Relaxed structures from a DFT study of an adlayer of EtCp on Al/Ir-terminated IrAl(110)

They can include metastable forms and reference structures, such as a clean host or a free molecule. Learned potentials proposed many of the starting structures, and made any amorphous part.

A slab (Al56C56H72Ir56), relaxed in rev-vdW-DF2 with the first 56 atoms held:
240
Lattice="14.7277 0 0 -4.9092 12.1497 0 0 0 27.5" pbc="T T F"
Al 3.682 0 6
Al 11.046 0 6
Ir 1.227 0.868 6
Ir 8.591 0.868 6
Al 6.137 1.736 6
Al 13.5 1.736 6
Ir 3.682 2.603 6
Ir 11.046 2.603 6
Al 1.227 3.471 6
Al 8.591 3.471 6
Ir -1.227 4.339 6
Ir 6.137 4.339 6
Al 3.682 5.207 6
Al 11.046 5.207 6
Ir 1.227 6.075 6
Ir 8.591 6.075 6
Al -1.227 6.943 6
Al 6.137 6.943 6
Ir 3.682 7.811 6
Ir 11.046 7.811 6
Al 1.227 8.678 6
Al 8.591 8.678 6
Ir -1.227 9.546 6
Ir 6.137 9.546 6
Al -3.682 10.414 6
Al 3.682 10.414 6
Ir 1.227 11.282 6
Ir 8.591 11.282 6
Al 0 0 8.126
Al 7.364 0 8.126
Ir 4.909 0.868 8.126
Ir 12.273 0.868 8.126
Al 2.455 1.736 8.126
Al 9.819 1.736 8.126
Ir 0 2.603 8.126
Ir 7.364 2.603 8.126
Al 4.909 3.471 8.126
Al 12.273 3.471 8.126
Ir 2.455 4.339 8.126
Ir 9.819 4.339 8.126
Al 0 5.207 8.126
Al 7.364 5.207 8.126
Ir -2.455 6.075 8.126
Ir 4.909 6.075 8.126
Al 2.455 6.943 8.126
Al 9.819 6.943 8.126
Ir 0 7.811 8.126
Ir 7.364 7.811 8.126
Al -2.455 8.678 8.126
Al 4.909 8.678 8.126
Ir 2.455 9.546 8.126
Ir 9.819 9.546 8.126
Al 0 10.414 8.126
Al 7.364 10.414 8.126
Ir -2.455 11.282 8.126
Ir 4.909 11.282 8.126
Ir 8.611 0.844 10.21
Ir 1.226 0.888 10.212
Ir 3.711 2.57 10.233
Ir 11.065 2.578 10.204
Al 1.231 3.486 10.238
Al 8.585 3.462 10.233
Ir -1.239 4.356 10.223
Ir 6.126 4.356 10.21
Ir 1.202 6.103 10.193
Ir 8.561 6.085 10.176
Ir 3.697 7.793 10.191
Ir 11.052 7.815 10.213
Al 1.226 8.682 10.242
Ir 6.149 9.531 10.224
Ir -1.23 9.561 10.228
Ir 1.21 11.31 10.206
Ir 8.598 11.275 10.235
Al 3.691 0.022 10.317
Al 6.146 1.748 10.302
Al 13.506 1.745 10.252
Al 3.676 5.203 10.266
Al 11.044 5.194 10.257
Al -1.248 6.935 10.317
Al 6.13 6.94 10.319
Al 8.592 8.677 10.271
Al -3.665 10.434 10.258
Al 3.699 10.396 10.273
Al 6.141 12.132 10.315
Ir 2.416 4.33 12.24
Ir 9.787 4.266 12.225
Ir 2.432 9.503 12.242
Ir 12.356 0.883 12.328
Ir -0.009 2.596 12.307
Ir 7.345 2.682 12.345
Al 9.749 6.844 12.269
Ir 9.846 9.557 12.296
Al 2.497 12.076 12.303
Al 9.812 1.7 12.404
Al 7.327 5.213 12.431
Ir 4.846 6.038 12.393
Ir 12.206 6.013 12.361
Al 2.427 6.921 12.375
Ir 0.035 7.813 12.376
Ir 7.393 7.835 12.401
Al -2.408 8.681 12.429
Al 4.901 8.656 12.408
Al -0.006 10.412 12.392
Al 7.374 10.422 12.431
Ir -2.446 11.287 12.357
Ir 4.878 11.26 12.439
Ir 4.98 0.936 12.476
Al 2.451 1.769 12.464
Al 4.891 3.503 12.455
Al 12.222 3.486 12.539
Al -0.037 5.192 12.456
Al -4.862 12.128 12.474
H 9.961 8.909 14.146
C 6.535 0.722 14.166
C 11.06 6.895 14.16
C 10.997 8.401 14.233
H 12.468 0.908 14.26
H 10.05 6.409 14.266
H -2.395 11.112 14.331
H 2.127 11.891 14.314
C 7.396 1.917 14.415
C 12.799 1.995 14.376
C -0.479 2.265 14.427
H 3.065 5.926 14.457
C 4.11 6.317 14.499
C -3.187 11.925 14.527
H 0.138 1.375 14.58
H 6.374 7.583 14.649
C 7.478 7.581 14.597
C 0.023 7.852 14.565
H -1.055 8.021 14.643
H 8.431 1.688 14.703
H 5.283 9.83 14.71
C 4.911 10.868 14.688
H 3.558 8.494 14.78
C 5.302 0.9 14.875
H 3.1 1.519 14.923
H 7.766 5.334 14.908
H -0.049 5.634 15.032
C 4.144 7.651 15.142
H 4.652 0.071 15.155
C 7.997 6.351 15.233
C 0.406 6.603 15.242
H 0.614 9.966 15.154
H 9.804 10.589 15.163
H 6.904 11.797 15.198
C 2.271 0.907 15.259
H 5.016 4.404 15.274
C 11.803 6.493 15.338
C 0.744 8.895 15.319
H 2.791 10.35 15.321
C 6.659 2.676 15.421
C 12.183 2.785 15.373
C 4.865 5.465 15.431
C -3.057 8.752 15.429
H 7.744 9.705 15.357
C -4.299 11.451 15.372
C 5.84 11.759 15.4
C -0.307 3.229 15.483
C 7.981 8.65 15.487
C 3.658 10.988 15.479
H 11.114 2.807 15.595
H 11.991 5.449 15.565
C 5.462 2.075 15.728
H 0.668 3.587 15.807
H -2.948 9.761 15.812
H 7.062 3.564 15.91
C 13.2 3.482 16.095
C -2.605 7.608 16.114
C 1.263 6.872 16.285
C 4.823 7.578 16.342
C 1.463 8.307 16.323
C 10.105 0.222 16.433
C 8.688 6.65 16.377
C 1.623 1.016 16.473
H 3.74 3.109 16.521
C 5.277 6.214 16.497
C 8.674 8.098 16.529
C 3.834 11.88 16.506
C 0.628 0.001 16.576
C 4.542 2.425 16.863
H 9.24 4.658 16.896
H 5.728 9.431 16.912
H 1.075 11.374 16.939
H 2.893 5.703 17.029
H 2.075 8.821 17.059
H 7.864 10.958 17.136
H 10.541 0.914 17.155
H 4.031 1.503 17.174
H 1.312 4.938 17.188
H 12.728 0.574 17.294
H 1.831 1.748 17.253
C 9.307 5.673 17.329
C 1.836 5.903 17.277
H 5.867 5.867 17.342
C 5.051 8.674 17.345
H 7.55 1.23 17.408
C -1.7 4.208 17.398
H -1.153 5.162 17.359
H 10.383 5.897 17.423
H -0.91 7.262 17.358
H 9.131 8.643 17.359
H -1.278 9.751 17.436
C -1.93 7.666 17.457
H 4.105 9.216 17.511
C 7.832 0.182 17.611
H 11.966 4.453 17.559
H 5.83 3.921 17.818
C 8.2 11.801 17.753
C 1.663 11.508 17.858
C 9.719 11.854 17.857
C 5.239 3.036 18.081
H -2.461 6.988 18.15
C -1.854 9.062 18.074
H -2.853 9.497 18.232
H 1.906 10.511 18.25
H 10.084 10.893 18.268
H 8.427 0.22 18.543
H -0.124 3.145 18.473
H 0.193 0.469 18.596
H 5.917 2.31 18.552
C -1.188 3.397 18.597
H 6.627 7.784 18.559
H 1.014 12.001 18.597
H 12.984 2.454 18.708
H 7.633 5.397 18.717
C 8.696 5.679 18.737
C 1.763 6.389 18.73
C 5.623 8.213 18.684
H 7.732 11.687 18.744
H 4.497 3.346 18.832
H 2.334 7.319 18.869
H 0.725 6.585 19.041
H -1.348 9.018 19.05
H 8.768 6.677 19.195
H 4.985 7.452 19.162
H 9.221 4.968 19.393
H 2.185 5.636 19.413
H 5.708 9.065 19.376
H -1.296 3.971 19.53

A slab (Al56C56H72Ir56), relaxed in rev-vdW-DF2 with the first 56 atoms held:
240
Lattice="14.7277 0 0 -4.9092 12.1497 0 0 0 27.5" pbc="T T F"
Al 3.682 0 6
Al 11.046 0 6
Ir 1.227 0.868 6
Ir 8.591 0.868 6
Al 6.137 1.736 6
Al 13.5 1.736 6
Ir 3.682 2.603 6
Ir 11.046 2.603 6
Al 1.227 3.471 6
Al 8.591 3.471 6
Ir -1.227 4.339 6
Ir 6.137 4.339 6
Al 3.682 5.207 6
Al 11.046 5.207 6
Ir 1.227 6.075 6
Ir 8.591 6.075 6
Al -1.227 6.943 6
Al 6.137 6.943 6
Ir 3.682 7.811 6
Ir 11.046 7.811 6
Al 1.227 8.678 6
Al 8.591 8.678 6
Ir -1.227 9.546 6
Ir 6.137 9.546 6
Al -3.682 10.414 6
Al 3.682 10.414 6
Ir 1.227 11.282 6
Ir 8.591 11.282 6
Al 0 0 8.126
Al 7.364 0 8.126
Ir 4.909 0.868 8.126
Ir 12.273 0.868 8.126
Al 2.455 1.736 8.126
Al 9.819 1.736 8.126
Ir 0 2.603 8.126
Ir 7.364 2.603 8.126
Al 4.909 3.471 8.126
Al 12.273 3.471 8.126
Ir 2.455 4.339 8.126
Ir 9.819 4.339 8.126
Al 0 5.207 8.126
Al 7.364 5.207 8.126
Ir -2.455 6.075 8.126
Ir 4.909 6.075 8.126
Al 2.455 6.943 8.126
Al 9.819 6.943 8.126
Ir 0 7.811 8.126
Ir 7.364 7.811 8.126
Al -2.455 8.678 8.126
Al 4.909 8.678 8.126
Ir 2.455 9.546 8.126
Ir 9.819 9.546 8.126
Al 0 10.414 8.126
Al 7.364 10.414 8.126
Ir -2.455 11.282 8.126
Ir 4.909 11.282 8.126
Ir 8.611 0.843 10.211
Ir 1.226 0.892 10.216
Ir 3.71 2.57 10.234
Ir 11.066 2.575 10.203
Al 1.228 3.485 10.242
Al 8.583 3.462 10.233
Ir -1.242 4.358 10.224
Ir 6.128 4.356 10.211
Ir 1.203 6.1 10.194
Ir 8.559 6.088 10.175
Ir 3.697 7.792 10.189
Ir 11.053 7.816 10.211
Al 1.226 8.681 10.244
Ir 6.147 9.531 10.223
Ir -1.228 9.561 10.229
Ir 1.212 11.307 10.205
Ir 8.599 11.274 10.234
Al 3.695 0.024 10.317
Al 6.146 1.748 10.303
Al 13.508 1.747 10.253
Al 3.676 5.202 10.264
Al 11.04 5.194 10.255
Al -1.248 6.936 10.317
Al 6.13 6.939 10.316
Al 8.596 8.68 10.271
Al -3.661 10.437 10.261
Al 3.698 10.395 10.273
Al 6.139 12.129 10.313
Ir 2.415 4.332 12.24
Ir 9.784 4.262 12.223
Ir 2.434 9.499 12.243
Ir 12.361 0.876 12.33
Ir -0.011 2.599 12.319
Al 9.746 6.842 12.264
Ir 9.856 9.561 12.301
Al 2.495 12.074 12.302
Al 9.813 1.696 12.398
Ir 7.344 2.681 12.351
Al 4.893 3.499 12.446
Al -0.036 5.195 12.45
Al 7.326 5.215 12.443
Ir 4.844 6.037 12.389
Ir 12.203 6.014 12.36
Al 2.427 6.924 12.379
Ir 0.028 7.816 12.38
Ir 7.4 7.838 12.395
Al -2.403 8.691 12.424
Al 4.9 8.652 12.402
Al -0.003 10.41 12.399
Al 7.374 10.422 12.421
Ir -2.433 11.301 12.359
Ir 4.872 11.253 12.443
Ir 4.987 0.937 12.473
Al 2.449 1.773 12.48
Al 12.213 3.483 12.53
Al -4.858 12.128 12.468
C 11.019 6.916 14.135
H 9.932 8.941 14.147
C 6.537 0.697 14.17
H 12.524 0.852 14.218
C 10.971 8.423 14.192
C 12.754 1.978 14.327
H 10.007 6.437 14.251
H -2.331 11.18 14.343
H 2.12 11.859 14.305
C 7.419 1.881 14.41
C -0.544 2.317 14.463
H 3.071 5.888 14.455
C 4.121 6.261 14.494
C -3.13 11.986 14.527
H 0.131 1.468 14.595
C 7.491 7.687 14.592
C 0.068 7.752 14.574
H -1.012 7.906 14.648
H 8.455 1.633 14.677
H 6.388 7.658 14.659
H 5.287 9.85 14.727
C 4.87 10.871 14.7
C 5.333 0.88 14.922
H 3.146 1.6 14.905
H 3.622 8.442 14.854
H 0.009 5.521 14.984
H 7.818 5.472 15.04
H 4.659 0.065 15.183
C 2.307 0.996 15.234
H 5.02 4.31 15.183
C 0.46 6.487 15.217
C 4.185 7.571 15.184
H 0.651 9.851 15.204
H 7.707 9.862 15.225
H 9.868 10.65 15.172
H 6.817 11.89 15.208
C 12.044 2.725 15.298
C 8.03 6.51 15.307
C 11.777 6.512 15.298
H 2.767 10.269 15.329
C 6.717 2.638 15.441
C 4.884 5.367 15.38
C -3.042 8.775 15.367
C 0.782 8.779 15.353
C 7.972 8.822 15.413
C -4.244 11.522 15.369
C 5.761 11.793 15.42
H 10.964 2.702 15.453
H 11.947 5.468 15.536
C 3.614 10.931 15.497
C -0.476 3.251 15.554
H -2.906 9.787 15.734
C 5.523 2.042 15.778
H 7.138 3.526 15.916
H 0.456 3.626 15.968
C 12.986 3.445 16.094
C -2.593 7.632 16.054
C 1.317 6.734 16.264
C 1.508 8.171 16.34
C 1.644 1.126 16.438
C 8.698 6.898 16.438
C 4.886 7.447 16.361
C 10.012 0.208 16.47
C 5.331 6.071 16.46
C 8.674 8.351 16.487
C 3.763 11.809 16.543
C 0.66 0.102 16.554
H 3.856 3.133 16.599
C 4.622 2.404 16.926
H 1.767 4.731 16.88
H 0.996 11.3 16.943
H 2.135 8.665 17.079
H 4.732 9.448 17.104
H 7.913 11.021 17.065
H 12.727 0.639 17.168
H 10.427 0.906 17.199
H 4.067 1.5 17.215
H 1.838 1.878 17.203
H 9.174 4.956 17.179
C 1.906 5.763 17.242
H 5.934 5.688 17.28
H 2.996 5.918 17.288
H -0.872 7.281 17.262
H 9.118 8.953 17.283
H -1.236 9.776 17.344
C 12.694 4.147 17.389
H 11.624 4.403 17.447
H -1.475 5.094 17.415
C -1.887 7.691 17.38
C 5.163 8.483 17.409
H 7.488 1.111 17.52
C 9.263 6.009 17.501
H 6.254 8.633 17.476
H 10.342 6.209 17.617
C 7.759 0.051 17.668
C 8.206 11.89 17.666
C 9.719 11.987 17.824
H 6.024 3.779 17.91
C 1.584 11.377 17.868
C -1.8 9.088 17.992
H -2.405 7.018 18.087
C 5.344 2.956 18.159
H -2.798 9.523 18.164
H 1.818 10.356 18.203
H 10.097 11.055 18.286
H 0.147 0.64 18.54
H 8.353 0.036 18.601
H -0.585 3.04 18.591
C 13.078 3.317 18.622
H 0.938 11.834 18.634
H 7.706 11.793 18.643
H 5.937 2.173 18.653
H 12.49 2.389 18.677
H 0.258 5.651 18.687
C 1.33 5.897 18.659
H 7.518 5.957 18.825
H 3.54 7.996 18.803
C 4.636 8.095 18.798
H 4.615 3.339 18.889
C 8.591 6.196 18.87
H 1.443 6.925 19.037
H -1.279 9.047 18.96
H 5.054 7.135 19.138
H 8.682 7.237 19.214
H 1.851 5.224 19.358
H 12.901 3.89 19.545
H 4.909 8.86 19.541
H 9.053 5.546 19.628
